Relaxed crystal structures

TlCoO3 (Pnma), relaxed in r2SCAN:
{"group": "Pnma", "cell": {"a": 5.309, "b": 7.451, "c": 5.217}, "sites": [["Tl", "4c", 0.0453, 0.25, 0.9861], ["Co", "4b", 0, 0, 0.5], ["O", "4c", 0.4609, 0.25, 0.1], ["O", "8d", 0.2905, 0.0547, 0.7072]]}
